Relaxed structures from a DFT study of an adatom of F on free-standing monolayer 1T-HfS2

They can include metastable forms and reference structures, such as a clean host or a free molecule. Learned potentials proposed many of the starting structures, and made any amorphous part.

A slab (FHf36S72, charge +2, net moment 1 μB), relaxed in r2SCAN+rVV10:
109
Lattice="21.7999 0 0 -10.8999 18.8793 0 0 0 19" pbc="T T F"
S 1.918 1.107 7.336
S 16.25 1.107 7.335
S 9.084 13.52 7.343
S 19.985 1.021 7.356
S 5.478 1.065 7.435
S 12.691 1.065 7.435
S 0.019 4.204 7.392
S 3.662 4.211 7.434
S 14.506 4.211 7.435
S 18.15 4.204 7.392
S -1.815 7.347 7.408
S 1.832 7.343 7.428
S 16.337 7.343 7.428
S -3.635 10.488 7.421
S 0.004 10.488 7.421
S 3.642 10.477 7.43
S 7.269 10.458 7.439
S 10.9 10.458 7.439
S 14.527 10.477 7.43
S -5.446 13.633 7.41
S -1.815 13.638 7.421
S 1.815 13.633 7.41
S 5.454 13.616 7.397
S 12.714 13.616 7.397
S -7.251 16.792 7.395
S -3.626 16.793 7.429
S -0.006 16.793 7.429
S 3.62 16.792 7.395
S 7.295 16.794 7.363
S 10.873 16.795 7.365
S 9.084 1.063 7.452
S 7.278 4.201 7.466
S 10.891 4.201 7.467
S 5.463 7.336 7.453
S 9.085 7.332 7.468
S 12.706 7.336 7.454
Hf 0.143 0.084 8.668
Hf 18.025 0.083 8.664
Hf 9.083 15.566 8.677
Hf -1.815 3.157 8.79
Hf -3.629 6.303 8.839
Hf -0.002 6.303 8.84
Hf -7.256 12.585 8.843
Hf 3.624 12.585 8.843
Hf -9.075 15.729 8.796
Hf -5.443 15.725 8.842
Hf 1.811 15.725 8.842
Hf 5.442 15.728 8.795
Hf 3.686 0.001 8.856
Hf 7.281 0.001 8.883
Hf 10.887 0.001 8.883
Hf 14.483 0.001 8.855
Hf 1.844 3.191 8.854
Hf 5.465 3.154 8.897
Hf 9.084 3.15 8.912
Hf 12.704 3.154 8.897
Hf 16.325 3.191 8.854
Hf 3.642 6.305 8.883
Hf 7.271 6.291 8.913
Hf 10.898 6.291 8.914
Hf 14.527 6.305 8.883
Hf -5.445 9.442 8.863
Hf -1.815 9.444 8.856
Hf 1.814 9.442 8.863
Hf 5.445 9.427 8.885
Hf 9.085 9.424 8.901
Hf 12.724 9.427 8.885
Hf 7.242 12.54 8.86
Hf 10.926 12.54 8.861
Hf -3.629 12.584 8.857
Hf -0.002 12.584 8.857
Hf -1.816 15.729 8.863
S 9.083 17.835 10.063
S -0.005 2.06 10.217
S 18.173 2.059 10.215
S 7.297 14.707 10.224
S 10.871 14.708 10.224
S -9.119 17.848 10.219
S 5.489 17.847 10.217
S 3.623 2.092 10.297
S 7.264 2.089 10.335
S 10.905 2.089 10.335
S 14.546 2.091 10.297
S -1.816 5.217 10.262
S 1.804 5.243 10.3
S 5.442 5.245 10.335
S 12.727 5.245 10.336
S 16.365 5.242 10.3
S -3.627 8.383 10.292
S -0.004 8.383 10.292
S 3.625 8.396 10.319
S 7.262 8.397 10.337
S 10.907 8.397 10.338
S 14.544 8.396 10.319
S -5.452 11.545 10.293
S -1.815 11.537 10.295
S 1.821 11.545 10.293
S 5.445 11.549 10.304
S 9.084 11.549 10.302
S 12.724 11.549 10.304
S -7.289 14.698 10.266
S -3.641 14.683 10.293
S 0.01 14.684 10.293
S 3.658 14.698 10.266
S -5.457 17.82 10.301
S -1.815 17.82 10.318
S 1.827 17.82 10.301
S 9.084 5.244 10.352
F 9.078 17.852 11.665

A slab (FHf36S72, charge +1), relaxed in r2SCAN+rVV10:
109
Lattice="21.7999 0 0 -10.8999 18.8793 0 0 0 19" pbc="T T F"
S 1.915 1.107 7.336
S 16.251 1.107 7.337
S 9.083 13.521 7.339
S 19.982 1.02 7.364
S 5.474 1.065 7.431
S 9.083 1.063 7.445
S 12.692 1.065 7.432
S 0.016 4.202 7.391
S 3.659 4.21 7.431
S 14.507 4.21 7.432
S 18.149 4.202 7.391
S -1.817 7.346 7.4
S 1.83 7.342 7.42
S 5.462 7.336 7.446
S 12.704 7.336 7.446
S 16.336 7.342 7.421
S -3.636 10.488 7.411
S 0.002 10.488 7.411
S 3.641 10.479 7.422
S 7.268 10.46 7.433
S 10.898 10.46 7.433
S 14.525 10.478 7.421
S -5.448 13.634 7.401
S -1.817 13.638 7.411
S 1.815 13.635 7.402
S 5.454 13.619 7.394
S 12.712 13.618 7.393
S -7.254 16.795 7.391
S -3.628 16.794 7.42
S -0.006 16.794 7.421
S 3.621 16.795 7.393
S 7.293 16.797 7.366
S 10.873 16.796 7.365
S 7.275 4.201 7.46
S 10.891 4.201 7.461
S 9.083 7.333 7.461
Hf 0.145 0.085 8.67
Hf 18.02 0.085 8.672
Hf 9.083 15.565 8.674
Hf -1.817 3.158 8.793
Hf -3.63 6.305 8.833
Hf -0.004 6.304 8.833
Hf -1.817 9.445 8.846
Hf -7.256 12.585 8.834
Hf -3.63 12.585 8.846
Hf -0.004 12.585 8.846
Hf 3.623 12.585 8.835
Hf -9.075 15.728 8.794
Hf -5.444 15.725 8.833
Hf 1.81 15.726 8.834
Hf 5.441 15.729 8.795
Hf 3.686 0.001 8.854
Hf 7.28 0.002 8.874
Hf 10.885 0.002 8.875
Hf 14.479 0.002 8.855
Hf 1.843 3.193 8.854
Hf 5.464 3.155 8.891
Hf 9.083 3.151 8.905
Hf 12.702 3.156 8.892
Hf 16.322 3.194 8.855
Hf 3.641 6.306 8.875
Hf 7.27 6.292 8.905
Hf 10.896 6.292 8.905
Hf 14.525 6.306 8.875
Hf -5.446 9.443 8.852
Hf 1.813 9.443 8.852
Hf 5.443 9.427 8.876
Hf 9.083 9.424 8.894
Hf 12.723 9.427 8.876
Hf 7.24 12.54 8.857
Hf 10.926 12.54 8.857
Hf -1.817 15.729 8.851
S 9.083 17.832 10.057
S -0.005 2.062 10.217
S 18.171 2.062 10.218
S 7.297 14.707 10.221
S 10.87 14.707 10.22
S -9.118 17.846 10.218
S 5.484 17.847 10.219
S 3.623 2.093 10.293
S 7.263 2.089 10.327
S 10.902 2.089 10.328
S 14.543 2.093 10.294
S -1.817 5.221 10.258
S 1.803 5.246 10.294
S 5.44 5.247 10.328
S 9.083 5.245 10.344
S 12.726 5.247 10.328
S 16.363 5.246 10.295
S -3.629 8.386 10.282
S -0.005 8.386 10.282
S 3.622 8.397 10.309
S 7.26 8.398 10.329
S 10.906 8.398 10.329
S 14.543 8.397 10.309
S -5.453 11.545 10.282
S -1.817 11.538 10.284
S 1.819 11.545 10.282
S 5.442 11.549 10.297
S 9.083 11.549 10.296
S 12.724 11.549 10.296
S -7.288 14.697 10.258
S -3.641 14.684 10.281
S 0.007 14.684 10.282
S 3.654 14.697 10.259
S -5.457 17.819 10.294
S -1.817 17.82 10.308
S 1.822 17.82 10.296
F 9.085 17.835 11.664

A slab (FHf36S72, charge +1), relaxed in r2SCAN+rVV10:
109
Lattice="21.7999 0 0 -10.8999 18.8793 0 0 0 19" pbc="T T F"
S 1.821 1.098 7.412
S 19.939 1.089 7.439
S 5.452 1.079 7.489
S 9.075 1.093 7.538
S 12.71 1.094 7.535
S 16.341 1.084 7.525
S -0.03 4.228 7.498
S 3.645 4.223 7.515
S 18.145 4.223 7.536
S -1.844 7.363 7.541
S 1.804 7.359 7.521
S 5.446 7.356 7.546
S -0.022 10.498 7.523
S 3.624 10.496 7.523
S -1.848 13.64 7.524
S 1.805 13.649 7.503
S 5.446 13.641 7.51
S 9.089 13.62 7.542
S 0.005 16.82 7.504
S 3.625 16.814 7.503
S 7.251 16.805 7.5
S -3.588 16.851 7.479
S 7.254 4.213 7.559
S 10.891 4.232 7.579
S 14.515 4.234 7.575
S 9.079 7.359 7.587
S 12.699 7.377 7.626
S 16.32 7.369 7.59
S -3.675 10.509 7.578
S 7.265 10.495 7.556
S 10.904 10.509 7.628
S 14.488 10.487 7.63
S -5.531 13.641 7.638
S -7.356 16.734 7.635
S 10.965 16.722 7.593
S 12.725 13.735 7.754
Hf 3.683 0.072 8.822
Hf 21.718 0.066 8.764
Hf 1.796 3.165 8.89
Hf -0.007 12.602 8.943
Hf 3.619 12.602 8.945
Hf -1.779 15.743 8.939
Hf 5.441 15.741 8.93
Hf -5.352 15.832 8.856
Hf 1.823 15.751 8.93
Hf 9.065 15.751 8.923
Hf 10.911 0.026 8.961
Hf 14.521 0.02 8.955
Hf 18.131 0.013 8.955
Hf 7.307 0.051 8.992
Hf -1.837 3.193 8.954
Hf 5.437 3.204 8.985
Hf 9.082 3.179 9.002
Hf 12.711 3.169 9.011
Hf 16.336 3.166 8.988
Hf -0.009 6.319 8.957
Hf 3.609 6.319 8.965
Hf 7.253 6.326 8.997
Hf 10.882 6.305 9.042
Hf 14.52 6.305 9.045
Hf 18.151 6.314 8.989
Hf -1.826 9.461 8.974
Hf 1.804 9.461 8.96
Hf 5.43 9.459 8.977
Hf 9.055 9.465 9.02
Hf 14.477 12.497 9.048
Hf -3.64 12.608 9.019
Hf 7.242 12.608 8.978
Hf -5.445 9.439 9.058
Hf 12.676 9.426 9.109
Hf 10.857 12.606 9.055
Hf -9.105 15.773 9.283
F -9.184 18.033 9.725
S 0.008 2.05 10.319
S -5.49 17.876 10.344
S 9.136 17.893 10.331
S 3.582 2.051 10.354
S 7.238 2.117 10.42
S 10.888 2.103 10.426
S 14.533 2.1 10.42
S 18.177 2.106 10.389
S -1.811 5.243 10.405
S 1.798 5.23 10.375
S 16.358 5.248 10.443
S 5.413 5.252 10.424
S -3.617 8.396 10.447
S -0.007 8.404 10.401
S 3.608 8.405 10.406
S 7.228 8.405 10.44
S -1.808 11.562 10.414
S 1.803 11.56 10.387
S 5.421 11.561 10.403
S 0.005 14.706 10.377
S 3.623 14.706 10.374
S 7.237 14.719 10.384
S -3.606 14.751 10.379
S -1.817 17.848 10.393
S 1.814 17.842 10.388
S 5.452 17.843 10.383
S 12.702 5.248 10.469
S 9.05 5.256 10.453
S 10.85 8.399 10.496
S 14.532 8.394 10.497
S -5.439 11.542 10.475
S 9.029 11.556 10.461
S 12.685 11.555 10.528
S -6.997 14.664 10.549
S 10.737 14.69 10.484
S -8.222 15.935 11.588

A slab (FHf36S72, net moment 1 μB), relaxed in r2SCAN+rVV10:
109
Lattice="21.7999 0 0 -10.8999 18.8793 0 0 0 19" pbc="T T F"
S 10.9 4.188 7.243
S 9.077 7.346 7.243
S 12.724 7.347 7.243
S -3.63 10.491 7.246
S 0.001 10.483 7.243
S 3.632 10.491 7.246
S -1.822 13.64 7.245
S 1.824 13.64 7.244
S 0.001 16.779 7.247
S 9.065 1.04 7.267
S 12.736 1.04 7.266
S 7.229 4.173 7.289
S 14.572 4.174 7.286
S -1.801 7.318 7.297
S 1.804 7.317 7.297
S 5.434 7.331 7.265
S 16.368 7.331 7.264
S 7.27 10.51 7.266
S 10.901 10.533 7.289
S 14.533 10.51 7.266
S -5.464 13.661 7.3
S 5.466 13.661 7.298
S -3.661 16.783 7.3
S 3.664 16.782 7.299
S 5.385 1.027 7.399
S 16.418 1.027 7.396
S 0.002 4.146 7.448
S 3.582 4.149 7.397
S 18.22 4.15 7.394
S 9.099 13.705 7.398
S 12.704 13.704 7.398
S 7.311 16.807 7.45
S -7.308 16.807 7.451
S 1.642 0.947 7.827
S 20.162 0.947 7.826
S 10.901 16.986 7.828
Hf 10.901 -0.001 8.684
Hf 9.083 3.144 8.689
Hf 12.72 3.145 8.686
Hf -3.625 6.291 8.739
Hf 3.627 6.29 8.742
Hf 7.264 6.293 8.688
Hf 10.901 6.294 8.671
Hf 14.538 6.293 8.686
Hf -5.448 9.441 8.683
Hf -1.816 9.44 8.691
Hf 1.818 9.44 8.69
Hf 5.45 9.441 8.682
Hf 9.083 9.443 8.688
Hf 12.719 9.443 8.687
Hf -7.264 12.594 8.744
Hf -3.632 12.587 8.692
Hf 0.002 12.587 8.672
Hf 3.636 12.587 8.692
Hf 7.267 12.595 8.742
Hf -1.816 15.734 8.694
Hf 1.818 15.734 8.693
Hf -3.639 18.875 8.744
Hf 3.641 18.876 8.742
Hf 5.446 3.144 8.805
Hf 16.356 3.144 8.801
Hf 0.001 6.292 8.787
Hf 10.901 12.592 8.805
Hf -5.45 15.734 8.791
Hf 5.453 15.735 8.79
Hf -1.809 3.144 8.954
Hf 1.811 3.144 8.957
Hf -9.081 15.741 8.956
Hf 9.085 15.74 8.959
Hf -7.272 18.876 8.959
Hf 7.274 18.875 8.956
Hf 0.002 0.001 9.84
S 10.902 2.098 10.123
S 12.709 5.25 10.116
S 9.093 5.25 10.117
S -3.636 8.424 10.14
S 3.639 8.424 10.14
S 7.267 8.392 10.123
S 10.901 8.381 10.117
S 14.536 8.392 10.122
S -5.422 11.517 10.142
S -1.806 11.543 10.121
S 1.809 11.543 10.121
S 5.425 11.517 10.141
S 0.002 14.674 10.122
S -1.784 17.819 10.143
S 1.788 17.819 10.142
S 7.314 2.101 10.18
S 14.489 2.101 10.177
S 5.476 5.284 10.178
S 16.326 5.284 10.176
S 0.002 8.444 10.157
S 9.063 11.497 10.178
S 12.739 11.496 10.179
S -3.587 14.658 10.16
S 3.589 14.658 10.159
S 3.715 2.145 10.349
S 18.086 2.147 10.345
S -1.843 5.363 10.263
S 1.845 5.364 10.264
S -7.176 14.602 10.267
S 7.179 14.602 10.265
S 10.902 14.59 10.348
S -5.333 17.795 10.266
S 5.336 17.796 10.265
S 0 2.478 10.543
S -8.753 17.641 10.545
S 8.758 17.643 10.544
F 0.005 0.002 11.757

A slab (FHf36S72, net moment 1 μB), relaxed in r2SCAN+rVV10:
109
Lattice="21.7999 0 0 -10.8999 18.8793 0 0 0 19" pbc="T T F"
S 1.84 1.064 7.247
S 16.326 1.065 7.244
S 19.984 1.067 7.241
S 9.083 13.611 7.241
S 7.251 16.775 7.239
S 10.916 16.775 7.241
S 5.455 1.054 7.287
S 9.083 1.054 7.292
S 12.711 1.054 7.284
S 0.006 4.201 7.271
S 3.639 4.199 7.286
S 7.268 4.197 7.296
S 10.897 4.197 7.295
S 14.528 4.199 7.285
S 18.16 4.201 7.27
S -1.817 7.344 7.278
S 1.82 7.343 7.283
S 5.453 7.34 7.29
S 9.083 7.339 7.294
S 12.713 7.341 7.29
S 16.346 7.343 7.283
S -3.634 10.489 7.281
S 0 10.489 7.281
S 3.634 10.485 7.281
S 7.267 10.483 7.282
S 10.899 10.483 7.282
S 14.532 10.486 7.282
S -5.449 13.635 7.278
S -1.817 13.637 7.282
S 1.815 13.635 7.276
S 5.448 13.627 7.267
S 12.718 13.628 7.269
S -7.258 16.785 7.271
S -3.631 16.786 7.285
S -0.004 16.786 7.283
S 3.623 16.785 7.268
Hf 0.021 0.014 8.646
Hf 18.145 0.014 8.642
Hf 9.083 15.706 8.639
Hf 3.635 0 8.714
Hf 7.267 0.001 8.726
Hf 10.899 0.001 8.724
Hf 14.531 0 8.712
Hf -1.817 3.147 8.696
Hf 1.817 3.149 8.715
Hf 5.45 3.148 8.728
Hf 9.083 3.148 8.735
Hf 12.716 3.148 8.726
Hf 16.349 3.15 8.714
Hf -3.633 6.294 8.714
Hf -0.002 6.294 8.714
Hf 3.633 6.294 8.725
Hf 7.267 6.294 8.734
Hf 10.9 6.294 8.733
Hf 14.534 6.294 8.724
Hf -5.45 9.44 8.72
Hf -1.817 9.441 8.717
Hf 1.816 9.441 8.719
Hf 5.449 9.439 8.721
Hf 9.083 9.441 8.723
Hf 12.717 9.439 8.722
Hf -7.266 12.588 8.713
Hf -3.633 12.587 8.717
Hf -0.001 12.587 8.716
Hf 3.632 12.588 8.711
Hf 7.263 12.585 8.711
Hf 10.903 12.585 8.712
Hf -9.084 15.734 8.696
Hf -5.451 15.733 8.716
Hf -1.817 15.734 8.721
Hf 1.817 15.733 8.713
Hf 5.449 15.734 8.692
S -0.007 2.079 10.127
S 18.173 2.078 10.125
S -1.817 5.239 10.145
S 9.083 11.548 10.149
S -7.273 14.687 10.145
S 3.64 14.687 10.143
S 7.28 14.699 10.122
S 10.886 14.699 10.124
S -9.102 17.834 10.126
S 5.468 17.834 10.123
S 9.082 17.832 10.054
S 3.625 2.094 10.154
S 7.264 2.097 10.167
S 10.903 2.096 10.166
S 14.541 2.094 10.152
S 1.812 5.241 10.155
S 5.446 5.245 10.166
S 9.083 5.246 10.171
S 12.72 5.244 10.165
S 16.354 5.241 10.154
S -3.633 8.39 10.154
S -0.001 8.39 10.153
S 3.632 8.394 10.159
S 7.266 8.396 10.163
S 10.9 8.396 10.164
S 14.534 8.393 10.16
S -5.452 11.54 10.153
S -1.817 11.538 10.154
S 1.818 11.54 10.152
S 5.452 11.545 10.151
S 12.713 11.545 10.152
S -3.636 14.684 10.155
S 0.003 14.684 10.153
S -5.457 17.83 10.155
S -1.816 17.829 10.161
S 1.823 17.83 10.153
F 9.08 17.839 11.761

A slab (FHf36S72, charge +1), relaxed in HSE06:
109
Lattice="21.8967 0 0 -10.9484 18.9631 0 0 0 19" pbc="T T F"
S 1.924 1.112 7.336
S 16.324 1.112 7.339
S 9.124 13.583 7.337
S 20.071 1.017 7.379
S 5.498 1.07 7.425
S 9.124 1.068 7.436
S 12.75 1.07 7.426
S 0.017 4.217 7.389
S 3.675 4.227 7.424
S 14.573 4.227 7.425
S 18.23 4.217 7.389
S -1.825 7.377 7.39
S 1.838 7.373 7.409
S 5.486 7.369 7.434
S 9.124 7.366 7.45
S 12.761 7.368 7.433
S 16.41 7.373 7.409
S -3.652 10.535 7.396
S 0.003 10.535 7.396
S 3.658 10.527 7.408
S 7.301 10.509 7.423
S 10.947 10.509 7.423
S 14.59 10.526 7.409
S -5.473 13.697 7.389
S -1.824 13.7 7.397
S 1.824 13.697 7.389
S 5.481 13.683 7.388
S 12.767 13.682 7.388
S -7.288 16.871 7.388
S -3.645 16.87 7.41
S -0.004 16.87 7.411
S 3.64 16.871 7.389
S 7.333 16.877 7.38
S 10.916 16.876 7.378
S 7.307 4.219 7.451
S 10.94 4.219 7.451
Hf 0.156 0.091 8.677
Hf 18.092 0.091 8.68
Hf 9.124 15.624 8.679
Hf 3.708 0.002 8.849
Hf -1.825 3.171 8.789
Hf 1.855 3.212 8.849
Hf -3.645 6.333 8.821
Hf -0.004 6.333 8.821
Hf -5.47 9.485 8.834
Hf -1.824 9.487 8.828
Hf 1.821 9.485 8.834
Hf -7.287 12.642 8.82
Hf -3.645 12.641 8.828
Hf -0.003 12.641 8.828
Hf 3.639 12.642 8.82
Hf 7.271 12.592 8.848
Hf 10.977 12.592 8.848
Hf -9.116 15.799 8.788
Hf -5.467 15.795 8.821
Hf -1.824 15.799 8.835
Hf 1.818 15.795 8.821
Hf 5.467 15.8 8.789
Hf 7.315 0.002 8.862
Hf 10.933 0.002 8.863
Hf 14.539 0.002 8.851
Hf 5.49 3.17 8.882
Hf 9.124 3.166 8.892
Hf 12.758 3.17 8.883
Hf 16.393 3.212 8.85
Hf 3.658 6.336 8.86
Hf 7.303 6.32 8.89
Hf 10.945 6.32 8.89
Hf 14.589 6.336 8.86
Hf 5.467 9.469 8.859
Hf 9.124 9.465 8.88
Hf 12.781 9.469 8.859
S 9.126 17.912 10.07
S 0.001 2.078 10.213
S 18.247 2.079 10.215
S -1.824 5.249 10.245
S -7.316 14.76 10.244
S 3.668 14.76 10.244
S 7.326 14.765 10.214
S 10.923 14.765 10.213
S -9.15 17.926 10.213
S 5.501 17.926 10.215
S 3.643 2.104 10.283
S 7.298 2.099 10.312
S 10.949 2.099 10.312
S 14.604 2.105 10.284
S 1.813 5.275 10.281
S 5.466 5.273 10.311
S 9.124 5.269 10.325
S 12.782 5.273 10.311
S 16.435 5.275 10.282
S -3.644 8.426 10.262
S -0.005 8.426 10.262
S 3.638 8.436 10.289
S 7.291 8.435 10.31
S 10.956 8.435 10.31
S 14.609 8.436 10.289
S -5.475 11.596 10.262
S -1.824 11.59 10.262
S 1.826 11.596 10.261
S 5.463 11.597 10.28
S 9.124 11.597 10.281
S 12.784 11.597 10.28
S -3.655 14.747 10.262
S 0.006 14.747 10.262
S -5.476 17.897 10.282
S -1.825 17.897 10.291
S 1.826 17.897 10.283
F 9.131 17.912 11.664

A slab (FHf36S72, net moment 1 μB), relaxed in HSE06:
109
Lattice="21.8967 0 0 -10.9484 18.9631 0 0 0 19" pbc="T T F"
S 10.947 4.208 7.24
S 9.116 7.379 7.239
S 12.779 7.381 7.241
S -3.646 10.536 7.249
S -0.001 10.529 7.247
S 3.644 10.538 7.246
S -1.83 13.698 7.244
S 1.829 13.699 7.246
S 0.001 16.853 7.246
S 9.107 1.046 7.262
S 12.791 1.044 7.263
S 7.26 4.193 7.285
S 14.633 4.195 7.283
S -1.809 7.352 7.303
S 1.808 7.35 7.3
S 5.455 7.363 7.262
S 16.44 7.365 7.267
S 7.3 10.558 7.262
S 10.949 10.58 7.286
S 14.597 10.554 7.265
S -5.487 13.717 7.293
S 5.487 13.722 7.299
S -3.675 16.857 7.292
S 3.678 16.855 7.3
S 5.407 1.033 7.395
S 16.489 1.029 7.396
S 3.592 4.167 7.4
S 18.303 4.171 7.397
S 9.137 13.769 7.4
S 12.758 13.765 7.396
S -7.345 16.883 7.446
S 0.001 4.165 7.456
S 7.343 16.881 7.455
S 20.256 0.949 7.841
S 1.64 0.951 7.842
S 10.945 17.069 7.842
Hf 10.949 -0.001 8.678
Hf 9.122 3.159 8.682
Hf 12.775 3.159 8.679
Hf -3.642 6.319 8.74
Hf 3.643 6.318 8.739
Hf 7.295 6.322 8.68
Hf 10.948 6.322 8.664
Hf 14.6 6.321 8.681
Hf -5.473 9.483 8.682
Hf -1.823 9.482 8.694
Hf 1.827 9.481 8.692
Hf 5.473 9.483 8.675
Hf 9.122 9.485 8.681
Hf 12.774 9.485 8.684
Hf -7.298 12.649 8.735
Hf -3.648 12.641 8.688
Hf 0.002 12.641 8.67
Hf 3.651 12.641 8.691
Hf 7.298 12.65 8.739
Hf -1.823 15.803 8.686
Hf 1.826 15.802 8.691
Hf -3.655 18.959 8.732
Hf 3.655 18.959 8.737
Hf 5.47 3.159 8.797
Hf 16.427 3.159 8.794
Hf 0.002 6.321 8.791
Hf 10.948 12.648 8.798
Hf -5.473 15.803 8.773
Hf 5.476 15.802 8.79
Hf -1.817 3.16 8.958
Hf 1.817 3.158 8.966
Hf -9.122 15.811 8.953
Hf 9.122 15.811 8.966
Hf -7.305 18.959 8.953
Hf 7.304 18.957 8.957
Hf -10.94 18.959 9.849
S 10.95 2.106 10.113
S 9.133 5.273 10.106
S 12.764 5.273 10.107
S 7.299 8.428 10.11
S 10.948 8.417 10.107
S 14.599 8.428 10.116
S -3.654 8.461 10.138
S 3.658 8.461 10.132
S -5.448 11.57 10.135
S -1.816 11.596 10.117
S 1.816 11.594 10.116
S 5.45 11.566 10.132
S -3.606 14.725 10.148
S -0.002 14.739 10.116
S -1.794 17.897 10.132
S 1.795 17.898 10.134
S 7.347 2.107 10.167
S 14.553 2.111 10.166
S 5.503 5.306 10.168
S 16.397 5.305 10.168
S 0.002 8.482 10.156
S 9.105 11.546 10.168
S 12.797 11.548 10.169
S 3.604 14.722 10.154
S 3.738 2.151 10.342
S 18.162 2.157 10.336
S -1.851 5.387 10.262
S 1.855 5.387 10.262
S -7.203 14.666 10.252
S 7.211 14.664 10.261
S 10.954 14.652 10.342
S -5.353 17.87 10.252
S 5.358 17.874 10.26
S -0.002 2.486 10.547
S -8.778 17.711 10.542
S 8.795 17.723 10.546
F -10.926 18.951 11.761

A slab (FHf36S72, charge -1), relaxed in r2SCAN+rVV10:
109
Lattice="21.7999 0 0 -10.8999 18.8793 0 0 0 19" pbc="T T F"
S 9.067 1.043 7.27
S 12.733 1.043 7.269
S 7.233 4.177 7.293
S 10.899 4.191 7.252
S 14.565 4.177 7.288
S -1.803 7.322 7.297
S 1.805 7.322 7.299
S 5.436 7.332 7.271
S 9.078 7.346 7.254
S 12.72 7.345 7.251
S 16.363 7.332 7.267
S -3.63 10.492 7.251
S 0.001 10.484 7.25
S 3.631 10.492 7.253
S 7.269 10.508 7.271
S 10.899 10.527 7.291
S 14.53 10.506 7.268
S -1.821 13.639 7.251
S 1.822 13.639 7.252
S -5.462 13.658 7.297
S 5.462 13.657 7.3
S -3.658 16.783 7.299
S 0 16.779 7.253
S 3.659 16.781 7.299
S 5.391 1.031 7.388
S 16.41 1.03 7.385
S 0.002 4.154 7.432
S 3.587 4.155 7.388
S 18.212 4.155 7.383
S 9.095 13.698 7.388
S 12.703 13.696 7.384
S -7.303 16.804 7.432
S 7.304 16.803 7.434
S 1.642 0.949 7.807
S 20.158 0.95 7.803
S 10.899 16.984 7.805
Hf 10.9 -0.001 8.688
Hf 9.08 3.144 8.696
Hf 12.719 3.144 8.694
Hf -3.625 6.29 8.74
Hf 3.624 6.29 8.744
Hf 7.262 6.293 8.696
Hf 10.9 6.294 8.683
Hf 14.538 6.293 8.693
Hf -5.449 9.441 8.685
Hf -1.816 9.439 8.696
Hf 1.817 9.439 8.698
Hf 5.448 9.441 8.689
Hf 9.081 9.444 8.696
Hf 12.718 9.443 8.693
Hf -7.264 12.596 8.741
Hf -3.634 12.588 8.696
Hf 0.001 12.587 8.682
Hf 3.635 12.589 8.699
Hf 7.264 12.596 8.745
Hf -1.817 15.734 8.698
Hf 1.818 15.734 8.699
Hf -3.64 18.874 8.743
Hf 3.641 18.875 8.742
Hf 5.442 3.142 8.8
Hf 16.357 3.143 8.793
Hf 0 6.29 8.784
Hf 10.901 12.594 8.797
Hf -5.454 15.735 8.785
Hf 5.454 15.738 8.787
Hf 18.179 -0.002 8.932
Hf -1.81 3.14 8.93
Hf 1.809 3.141 8.932
Hf -9.086 15.742 8.928
Hf 9.086 15.74 8.933
Hf -7.276 18.876 8.935
Hf 0.003 0.001 9.826
S 10.9 2.098 10.129
S 9.091 5.249 10.127
S 12.71 5.249 10.125
S -3.64 8.421 10.141
S 3.638 8.422 10.144
S 7.265 8.392 10.13
S 10.901 8.383 10.126
S 14.535 8.392 10.127
S -5.428 11.519 10.141
S -1.809 11.543 10.126
S 1.808 11.543 10.127
S 5.427 11.519 10.145
S 0 14.676 10.127
S -1.788 17.821 10.144
S 1.789 17.822 10.143
S 7.308 2.1 10.179
S 14.493 2.101 10.176
S 5.472 5.28 10.179
S 16.327 5.28 10.175
S -0.001 8.439 10.158
S 9.065 11.501 10.179
S 12.736 11.501 10.176
S -3.593 14.661 10.159
S 3.592 14.662 10.161
S 3.708 2.141 10.334
S 18.092 2.144 10.33
S -1.844 5.354 10.253
S 1.841 5.354 10.256
S -7.186 14.607 10.254
S 7.186 14.609 10.257
S 10.902 14.596 10.332
S -5.344 17.799 10.256
S 5.343 17.8 10.255
S -0.002 2.474 10.523
S -8.758 17.641 10.522
S 8.762 17.647 10.523
F 0.007 0.003 11.75
